Relaxed structures from a DFT study of C at the coincidence interface of Mo(110) with TiN(001)

They can include metastable forms and reference structures, such as a clean host or a free molecule. Learned potentials proposed many of the starting structures, and made any amorphous part.

A slab (Mo70N40Ti40), relaxed in r2SCAN with the first 32 atoms held:
150
Lattice="8.1857 0 0 1.819 10.29 0 0 0 33.25" pbc="T T F"
N 4.089 0.005 12.863
N 6.086 2.062 12.922
N 3.911 8.238 12.922
N 8.182 0.005 13.041
Ti 6.168 0.064 13.035
Ti 4.034 2.011 12.991
Ti 6.02 4.098 13.034
Ti 3.977 6.202 13.034
Ti 5.963 8.289 12.991
Ti 3.829 10.236 13.035
N 2.019 2.01 13.082
Ti 8.172 2.113 13.133
N 4.009 4.092 13.115
N 8.086 4.113 13.121
Ti 1.993 4.152 13.093
Ti 8.005 6.148 13.093
N 1.911 6.187 13.121
N 5.988 6.208 13.115
Ti 1.825 8.187 13.133
N 7.979 8.29 13.082
Mo 4.084 3.924 15.32
Mo 5.913 6.376 15.32
Mo 2.296 1.404 15.428
Mo 7.701 8.896 15.428
Mo 7.676 1.217 15.636
Mo 5.024 1.285 15.592
Mo 6.889 3.854 15.612
Mo 3.108 6.446 15.612
Mo 4.973 9.015 15.592
Mo 2.321 9.083 15.636
Mo 1.295 3.851 15.683
Mo 8.702 6.449 15.683
N 2.042 0.005 6.498
N 6.136 0.005 6.498
N 4.043 2.067 6.505
N 8.138 2.067 6.509
N 1.952 4.123 6.532
N 6.045 4.124 6.524
N 3.952 6.176 6.524
N 8.045 6.177 6.532
N 1.859 8.233 6.509
N 5.954 8.233 6.505
Ti 4.089 0.005 6.669
Ti 8.182 0.005 6.69
Ti 1.997 2.068 6.703
Ti 6.091 2.07 6.685
Ti 3.998 4.125 6.712
Ti 8.091 4.125 6.714
Ti 1.906 6.175 6.714
Ti 5.999 6.175 6.712
Ti 3.906 8.23 6.685
Ti 8 8.232 6.703
Ti 2.038 0.004 8.713
N 4.089 0.005 8.676
Ti 6.14 0.005 8.714
N 8.182 0.005 8.716
N 1.997 2.065 8.735
Ti 4.042 2.066 8.722
N 6.092 2.065 8.701
Ti 8.14 2.064 8.722
Ti 1.952 4.121 8.746
Ti 6.044 4.125 8.739
N 8.092 4.122 8.747
N 1.906 6.178 8.747
Ti 3.953 6.175 8.74
Ti 8.045 6.179 8.746
Ti 1.857 8.236 8.722
N 3.905 8.235 8.701
Ti 5.955 8.234 8.722
N 8.001 8.235 8.735
N 3.998 4.122 8.751
N 6 6.178 8.752
Ti 4.089 0.005 10.831
Ti 6.102 2.06 10.843
Ti 3.895 8.24 10.843
N 2.038 0.005 10.872
N 6.14 0.005 10.872
Ti 8.182 0.005 10.861
Ti 1.989 2.057 10.878
N 4.042 2.064 10.872
N 8.141 2.062 10.904
N 1.95 4.12 10.932
Ti 3.994 4.117 10.909
N 6.047 4.124 10.903
Ti 8.098 4.114 10.885
Ti 1.9 6.187 10.885
N 3.951 6.176 10.903
Ti 6.003 6.183 10.91
N 8.047 6.18 10.932
N 1.856 8.238 10.904
N 5.955 8.236 10.872
Ti 8.008 8.243 10.879
Mo 4.089 0.006 17.676
Mo 3.177 2.603 17.725
Mo 5.882 2.58 17.714
Mo 4.999 5.15 17.719
Mo 4.117 7.719 17.713
Mo 6.821 7.7 17.727
Mo 1.367 0.046 17.777
Mo 0.457 2.554 17.792
Mo 2.3 5.144 17.763
Mo 7.697 5.159 17.77
Mo 9.541 7.749 17.788
Mo 8.63 10.255 17.774
Mo 2.289 1.286 19.974
Mo 4.995 1.299 19.965
Mo 7.719 1.291 19.978
Mo 1.365 3.857 19.98
Mo 4.091 3.87 19.965
Mo 6.814 3.866 19.977
Mo 3.177 6.441 19.98
Mo 5.895 6.441 19.967
Mo 8.639 6.433 19.979
Mo 2.285 9.01 19.985
Mo 4.998 9.007 19.973
Mo 7.711 9.01 19.975
Mo 1.351 0.002 22.224
Mo 6.815 0.01 22.203
Mo 0.459 2.577 22.196
Mo 3.173 2.57 22.214
Mo 5.901 2.571 22.187
Mo 2.284 5.162 22.216
Mo 4.995 5.156 22.191
Mo 7.723 5.156 22.188
Mo 1.369 7.731 22.217
Mo 4.101 7.727 22.222
Mo 6.821 7.721 22.202
Mo 5.895 10.288 22.212
Mo 4.997 1.279 24.432
Mo 7.736 1.289 24.447
Mo 1.361 3.875 24.44
Mo 4.084 3.853 24.439
Mo 6.817 3.867 24.407
Mo 5.894 6.441 24.447
Mo 8.638 6.454 24.432
Mo 2.279 9.003 24.448
Mo 4.993 9.017 24.449
Mo 7.725 9.01 24.408
Mo 2.265 1.276 24.472
Mo 3.186 6.452 24.473
Mo 4.246 0.016 26.504
Mo 6.751 0.07 26.539
Mo 3.179 2.615 26.519
Mo 8.601 2.658 26.529
Mo 2.271 5.12 26.52
Mo 5.034 5.077 26.536
Mo 6.88 7.66 26.542
Mo 9.387 7.713 26.5
Mo 5.907 2.608 26.562
Mo 7.717 5.126 26.562

A slab (CMo70N40Ti40), relaxed in r2SCAN with the first 32 atoms held:
151
Lattice="8.1857 0 0 1.819 10.29 0 0 0 33.25" pbc="T T F"
N 4.089 0.005 12.863
N 6.086 2.062 12.922
N 3.911 8.238 12.922
N 8.182 0.005 13.041
Ti 6.168 0.064 13.035
Ti 4.034 2.011 12.991
Ti 6.02 4.098 13.034
Ti 3.977 6.202 13.034
Ti 5.963 8.289 12.991
Ti 3.829 10.236 13.035
N 2.019 2.01 13.082
Ti 8.172 2.113 13.133
N 4.009 4.092 13.115
N 8.086 4.113 13.121
Ti 1.993 4.152 13.093
Ti 8.005 6.148 13.093
N 1.911 6.187 13.121
N 5.988 6.208 13.115
Ti 1.825 8.187 13.133
N 7.979 8.29 13.082
Mo 4.084 3.924 15.32
Mo 5.913 6.376 15.32
Mo 2.296 1.404 15.428
Mo 7.701 8.896 15.428
Mo 7.676 1.217 15.636
Mo 5.024 1.285 15.592
Mo 6.889 3.854 15.612
Mo 3.108 6.446 15.612
Mo 4.973 9.015 15.592
Mo 2.321 9.083 15.636
Mo 1.295 3.851 15.683
Mo 8.702 6.449 15.683
C 6.042 4.144 5.476
N 2.042 0.008 6.503
N 6.134 0.016 6.492
N 4.038 2.061 6.532
N 8.143 2.06 6.532
N 1.951 4.126 6.521
N 1.858 8.236 6.513
N 5.954 8.228 6.497
Ti 6.091 2.056 6.58
Ti 3.983 4.127 6.591
Ti 8.106 4.128 6.601
N 3.946 6.188 6.552
Ti 5.997 6.191 6.58
N 8.049 6.189 6.562
Ti 4.085 0.009 6.672
Ti 8.184 0.008 6.69
Ti 1.994 2.069 6.708
Ti 1.907 6.18 6.721
Ti 3.903 8.234 6.686
Ti 8.002 8.237 6.705
N 6.041 4.128 6.835
Ti 2.04 0.004 8.718
N 4.088 0.009 8.676
Ti 6.136 0.003 8.72
N 8.181 0.009 8.712
N 1.996 2.067 8.731
Ti 4.047 2.071 8.718
N 6.091 2.059 8.681
Ti 8.132 2.074 8.722
N 3.992 4.123 8.723
N 8.098 4.125 8.72
N 1.907 6.179 8.741
Ti 3.961 6.171 8.742
N 5.999 6.187 8.723
Ti 8.039 6.177 8.743
Ti 1.856 8.239 8.727
N 3.906 8.234 8.697
Ti 5.958 8.238 8.727
N 8.001 8.232 8.734
Ti 1.953 4.122 8.781
Ti 6.044 4.128 8.752
Ti 4.087 0.006 10.822
Ti 3.897 8.239 10.836
N 2.038 0.006 10.872
N 6.14 0.009 10.871
Ti 8.183 0.007 10.854
Ti 1.99 2.06 10.859
N 4.045 2.066 10.876
Ti 6.104 2.056 10.865
N 8.14 2.063 10.91
N 1.95 4.121 10.933
Ti 3.992 4.117 10.94
N 6.048 4.124 10.895
Ti 8.102 4.113 10.909
Ti 1.9 6.185 10.863
N 3.955 6.175 10.909
N 8.045 6.181 10.937
N 1.857 8.238 10.903
N 5.956 8.232 10.868
Ti 8.007 8.244 10.863
Ti 6.005 6.183 10.953
Mo 4.088 0.004 17.676
Mo 3.176 2.6 17.726
Mo 5.879 2.579 17.71
Mo 4.998 5.15 17.71
Mo 4.117 7.72 17.711
Mo 6.819 7.7 17.726
Mo 1.367 0.045 17.777
Mo 0.459 2.551 17.788
Mo 2.303 5.142 17.765
Mo 7.692 5.155 17.766
Mo 9.537 7.749 17.788
Mo 8.63 10.255 17.778
Mo 2.293 1.28 19.976
Mo 4.994 1.294 19.977
Mo 7.707 1.289 19.986
Mo 1.356 3.857 19.975
Mo 4.101 3.859 19.971
Mo 6.816 3.864 19.972
Mo 3.179 6.435 19.972
Mo 5.895 6.44 19.971
Mo 8.639 6.443 19.974
Mo 2.289 9.01 19.986
Mo 5.002 9.006 19.977
Mo 7.702 9.019 19.976
Mo 1.355 0.01 22.209
Mo 4.088 0.005 22.249
Mo 6.822 0 22.209
Mo 0.461 2.577 22.198
Mo 3.174 2.584 22.209
Mo 5.883 2.556 22.21
Mo 4.998 5.149 22.194
Mo 7.718 5.138 22.183
Mo 2.277 5.162 22.183
Mo 4.113 7.744 22.21
Mo 6.821 7.716 22.21
Mo 9.534 7.723 22.198
Mo 2.282 1.271 24.448
Mo 7.692 1.314 24.428
Mo 1.338 3.866 24.417
Mo 4.104 3.856 24.436
Mo 6.824 3.875 24.382
Mo 3.172 6.425 24.382
Mo 5.891 6.444 24.436
Mo 8.657 6.434 24.418
Mo 2.305 8.986 24.428
Mo 7.714 9.028 24.447
Mo 4.991 1.312 24.472
Mo 5.005 8.987 24.474
Mo 3.043 2.578 26.509
Mo 8.61 2.615 26.514
Mo 1.388 7.685 26.514
Mo 6.953 7.724 26.508
Mo 1.166 0.106 26.576
Mo 2.332 5.09 26.559
Mo 7.665 5.212 26.559
Mo 8.831 10.192 26.576
Mo 5.408 4.017 26.748
Mo 4.588 6.287 26.749

A slab (CMo70N40Ti40), relaxed in r2SCAN with the first 32 atoms held:
151
Lattice="8.1857 0 0 1.819 10.29 0 0 0 33.25" pbc="T T F"
N 4.089 0.005 12.863
N 6.086 2.062 12.922
N 3.911 8.238 12.922
N 8.182 0.005 13.041
Ti 6.168 0.064 13.035
Ti 4.034 2.011 12.991
Ti 6.02 4.098 13.034
Ti 3.977 6.202 13.034
Ti 5.963 8.289 12.991
Ti 3.829 10.236 13.035
N 2.019 2.01 13.082
Ti 8.172 2.113 13.133
N 4.009 4.092 13.115
N 8.086 4.113 13.121
Ti 1.993 4.152 13.093
Ti 8.005 6.148 13.093
N 1.911 6.187 13.121
N 5.988 6.208 13.115
Ti 1.825 8.187 13.133
N 7.979 8.29 13.082
Mo 4.084 3.924 15.32
Mo 5.913 6.376 15.32
Mo 2.296 1.404 15.428
Mo 7.701 8.896 15.428
Mo 7.676 1.217 15.636
Mo 5.024 1.285 15.592
Mo 6.889 3.854 15.612
Mo 3.108 6.446 15.612
Mo 4.973 9.015 15.592
Mo 2.321 9.083 15.636
Mo 1.295 3.851 15.683
Mo 8.702 6.449 15.683
N 2.042 0.005 6.498
N 6.136 0.005 6.498
N 4.043 2.067 6.505
N 8.138 2.067 6.509
N 1.952 4.123 6.532
N 6.045 4.124 6.524
N 3.952 6.176 6.524
N 8.045 6.177 6.532
N 1.859 8.233 6.509
N 5.954 8.233 6.505
Ti 4.089 0.005 6.669
Ti 8.182 0.005 6.69
Ti 1.997 2.068 6.703
Ti 6.091 2.069 6.685
Ti 3.998 4.125 6.712
Ti 8.091 4.125 6.714
Ti 1.906 6.175 6.714
Ti 5.999 6.176 6.712
Ti 3.906 8.231 6.685
Ti 8 8.232 6.703
Ti 2.038 0.005 8.713
N 4.089 0.005 8.676
Ti 6.14 0.005 8.713
N 8.182 0.005 8.716
N 1.997 2.065 8.735
Ti 4.042 2.066 8.722
N 6.092 2.065 8.701
Ti 8.14 2.064 8.722
Ti 1.952 4.121 8.746
Ti 6.044 4.125 8.739
N 8.092 4.122 8.746
N 1.906 6.178 8.746
Ti 3.953 6.175 8.739
Ti 8.045 6.179 8.746
Ti 1.857 8.236 8.722
N 3.905 8.235 8.7
Ti 5.955 8.234 8.722
N 8.001 8.235 8.735
N 3.998 4.122 8.751
N 6 6.178 8.752
Ti 4.089 0.005 10.83
Ti 6.102 2.06 10.843
Ti 3.895 8.24 10.843
N 2.038 0.005 10.871
N 6.14 0.005 10.872
Ti 8.182 0.005 10.861
Ti 1.989 2.057 10.879
N 4.042 2.064 10.872
N 8.141 2.062 10.904
N 1.951 4.12 10.932
Ti 3.994 4.117 10.907
N 6.047 4.124 10.903
Ti 8.098 4.113 10.885
Ti 1.899 6.187 10.885
N 3.951 6.176 10.903
Ti 6.003 6.183 10.908
N 8.047 6.18 10.932
N 1.856 8.238 10.904
N 5.956 8.236 10.872
Ti 8.008 8.243 10.879
Mo 4.086 0.004 17.676
Mo 3.178 2.603 17.728
Mo 5.879 2.579 17.711
Mo 4.997 5.149 17.712
Mo 4.114 7.718 17.71
Mo 6.819 7.697 17.73
Mo 1.366 0.046 17.78
Mo 0.459 2.553 17.789
Mo 2.299 5.143 17.77
Mo 7.694 5.155 17.77
Mo 9.537 7.748 17.787
Mo 8.63 10.254 17.779
Mo 2.29 1.282 19.97
Mo 4.991 1.295 19.976
Mo 7.707 1.293 19.989
Mo 1.365 3.855 19.978
Mo 4.096 3.86 19.972
Mo 6.813 3.865 19.967
Mo 3.181 6.436 19.975
Mo 5.89 6.444 19.968
Mo 8.639 6.437 19.983
Mo 2.286 9.008 19.989
Mo 5 9.01 19.979
Mo 7.702 9.017 19.969
Mo 1.357 0.009 22.206
Mo 6.813 0 22.206
Mo 0.468 2.57 22.194
Mo 3.181 2.573 22.229
Mo 5.877 2.56 22.211
Mo 2.282 5.149 22.204
Mo 4.99 5.146 22.201
Mo 7.722 5.146 22.173
Mo 4.103 7.739 22.222
Mo 6.818 7.722 22.194
Mo 9.531 7.735 22.196
Mo 5.894 10.287 22.238
Mo 7.714 1.277 24.411
Mo 6.855 3.83 24.356
Mo 1.35 3.875 24.424
Mo 5.896 6.418 24.404
Mo 8.628 6.431 24.423
Mo 3.143 6.472 24.392
Mo 7.698 9.013 24.442
Mo 2.3 1.289 24.477
Mo 5.001 1.282 24.481
Mo 2.277 9.007 24.453
Mo 4.987 8.982 24.478
Mo 4.082 3.904 24.56
C 5.617 4.662 26.002
Mo 5.954 2.626 26.497
Mo 7.632 5.212 26.536
Mo 6.954 7.736 26.541
Mo 1.157 0.105 26.601
Mo 0.46 2.535 26.566
Mo 3.099 2.596 26.57
Mo 2.133 5.097 26.557
Mo 4.518 6.215 26.6
Mo 9.462 7.715 26.562
Mo 8.742 10.245 26.597

A slab (CMo70N40Ti40), relaxed in r2SCAN with the first 32 atoms held:
151
Lattice="8.1857 0 0 1.819 10.29 0 0 0 33.25" pbc="T T F"
N 4.089 0.005 12.863
N 6.086 2.062 12.922
N 3.911 8.238 12.922
N 8.182 0.005 13.041
Ti 6.168 0.064 13.035
Ti 4.034 2.011 12.991
Ti 6.02 4.098 13.034
Ti 3.977 6.202 13.034
Ti 5.963 8.289 12.991
Ti 3.829 10.236 13.035
N 2.019 2.01 13.082
Ti 8.172 2.113 13.133
N 4.009 4.092 13.115
N 8.086 4.113 13.121
Ti 1.993 4.152 13.093
Ti 8.005 6.148 13.093
N 1.911 6.187 13.121
N 5.988 6.208 13.115
Ti 1.825 8.187 13.133
N 7.979 8.29 13.082
Mo 4.084 3.924 15.32
Mo 5.913 6.376 15.32
Mo 2.296 1.404 15.428
Mo 7.701 8.896 15.428
Mo 7.676 1.217 15.636
Mo 5.024 1.285 15.592
Mo 6.889 3.854 15.612
Mo 3.108 6.446 15.612
Mo 4.973 9.015 15.592
Mo 2.321 9.083 15.636
Mo 1.295 3.851 15.683
Mo 8.702 6.449 15.683
N 2.042 0.005 6.498
N 6.136 0.005 6.498
N 4.043 2.067 6.505
N 8.138 2.067 6.509
N 1.952 4.123 6.532
N 6.045 4.124 6.524
N 3.952 6.176 6.524
N 8.045 6.177 6.532
N 1.859 8.233 6.509
N 5.954 8.233 6.505
Ti 4.089 0.005 6.669
Ti 8.182 0.005 6.69
Ti 1.997 2.068 6.703
Ti 6.091 2.07 6.685
Ti 3.998 4.125 6.712
Ti 8.091 4.125 6.714
Ti 1.906 6.175 6.714
Ti 5.999 6.175 6.713
Ti 3.906 8.231 6.685
Ti 8 8.232 6.703
Ti 2.038 0.005 8.713
N 4.089 0.005 8.677
Ti 6.14 0.005 8.713
N 8.182 0.005 8.716
N 1.997 2.065 8.735
Ti 4.042 2.066 8.722
N 6.092 2.065 8.701
Ti 8.14 2.064 8.722
Ti 1.952 4.121 8.746
Ti 6.044 4.125 8.739
N 8.092 4.122 8.747
N 1.906 6.178 8.747
Ti 3.953 6.175 8.739
Ti 8.045 6.179 8.746
Ti 1.857 8.236 8.722
N 3.905 8.235 8.701
Ti 5.955 8.234 8.723
N 8 8.235 8.735
N 3.998 4.122 8.752
N 6 6.178 8.751
Ti 4.089 0.005 10.829
Ti 6.102 2.06 10.843
Ti 3.895 8.24 10.843
N 2.038 0.005 10.872
N 6.14 0.005 10.872
Ti 8.182 0.005 10.861
Ti 1.989 2.057 10.879
N 4.042 2.064 10.872
N 8.141 2.062 10.904
N 1.95 4.12 10.932
Ti 3.994 4.117 10.909
N 6.047 4.124 10.903
Ti 8.098 4.113 10.885
Ti 1.899 6.187 10.885
N 3.951 6.176 10.903
Ti 6.003 6.183 10.908
N 8.047 6.18 10.932
N 1.856 8.238 10.904
N 5.956 8.236 10.872
Ti 8.008 8.243 10.879
Mo 4.089 0.005 17.677
Mo 3.177 2.602 17.729
Mo 5.88 2.581 17.709
Mo 5 5.152 17.711
Mo 4.119 7.721 17.714
Mo 6.82 7.7 17.727
Mo 1.367 0.045 17.778
Mo 0.46 2.552 17.787
Mo 2.304 5.146 17.77
Mo 7.694 5.158 17.769
Mo 9.538 7.749 17.789
Mo 8.63 10.256 17.78
Mo 2.295 1.284 19.975
Mo 4.992 1.294 19.974
Mo 7.709 1.29 19.988
Mo 1.356 3.859 19.976
Mo 4.103 3.858 19.971
Mo 6.818 3.864 19.974
Mo 3.182 6.434 19.97
Mo 5.894 6.443 19.979
Mo 8.635 6.448 19.978
Mo 2.292 9.008 19.988
Mo 5.007 9.005 19.98
Mo 7.702 9.017 19.976
Mo 1.373 0.009 22.206
Mo 6.815 0.006 22.195
Mo 0.464 2.574 22.199
Mo 3.171 2.587 22.202
Mo 5.885 2.557 22.212
Mo 7.719 5.137 22.188
Mo 2.276 5.165 22.18
Mo 4.995 5.156 22.194
Mo 4.119 7.749 22.228
Mo 6.82 7.729 22.231
Mo 9.534 7.712 22.189
Mo 4.099 0.015 22.257
Mo 2.237 9.028 24.346
Mo 7.705 1.325 24.428
Mo 4.086 3.844 24.397
Mo 1.352 3.888 24.422
Mo 6.83 3.875 24.38
Mo 8.668 6.442 24.442
Mo 3.193 6.451 24.417
Mo 2.278 1.269 24.453
Mo 4.995 1.293 24.461
Mo 5.931 6.375 24.45
Mo 7.705 9.013 24.466
Mo 4.969 8.93 24.589
C 3.482 8.226 26.01
Mo 8.621 2.666 26.513
Mo 1.486 7.681 26.546
Mo 8.827 10.247 26.542
Mo 3.034 10.28 26.524
Mo 3.01 2.618 26.553
Mo 5.41 4.099 26.65
Mo 2.399 5.056 26.57
Mo 7.719 5.257 26.594
Mo 7.012 7.751 26.584
Mo 4.606 6.582 26.743
